Relaxed crystal structures

KB3H3 (Fm-3m), relaxed in PBE:
{"group": "Fm-3m", "cell": {"a": 8.92}, "sites": [["K", "8c", 0.25, 0.25, 0.25], ["B", "24e", 0.137, 0, 0], ["H", "24e", 0.2724, 0, 0]]}

K2LiAlH6 (Fm-3m), relaxed in PBE:
{"group": "Fm-3m", "cell": {"a": 7.831}, "sites": [["K", "8c", 0.25, 0.25, 0.25], ["Li", "4b", 0.5, 0.5, 0.5], ["Al", "4a", 0, 0, 0], ["H", "24e", 0.2285, 0, 0]]}

KNH2 (P21/m), relaxed in PBE:
{"group": "P2_1/m", "cell": {"a": 4.65, "b": 3.823, "c": 6.366, "beta": 96.72}, "sites": [["K", "2e", 0.2174, 0.25, 0.3129], ["N", "2e", 0.2801, 0.25, 0.7549], ["H", "4f", 0.3112, 0.0431, 0.8591]]}

KB2H7 (Pmn21), relaxed in PBE:
{"group": "Pmn2_1", "cell": {"a": 5.004, "b": 7.558, "c": 6.145}, "sites": [["K", "2a", 0, 0.7621, 0], ["B", "2a", 0, 0.1766, 0.1463], ["B", "2a", 0, 0.3387, 0.8484], ["H", "2a", 0, 0.3348, 0.0612], ["H", "2a", 0, 0.2418, 0.3283], ["H", "4b", 0.2053, 0.0965, 0.1106], ["H", "2a", 0, 0.2013, 0.7477], ["H", "4b", 0.2031, 0.4251, 0.8221]]}

K(NH3)BH4 (R3m), relaxed in PBE:
{"group": "R3m", "cell": {"a": 5.92, "c": 11.125}, "sites": [["K", "3a", 0, 0, 0], ["B", "3a", 0, 0, 0.2791], ["N", "3a", 0, 0, 0.7503], ["H", "3a", 0, 0, 0.3894], ["H", "9b", 0.1127, 0.8873, 0.2403], ["H", "9b", 0.9082, 0.0918, 0.7133]]}
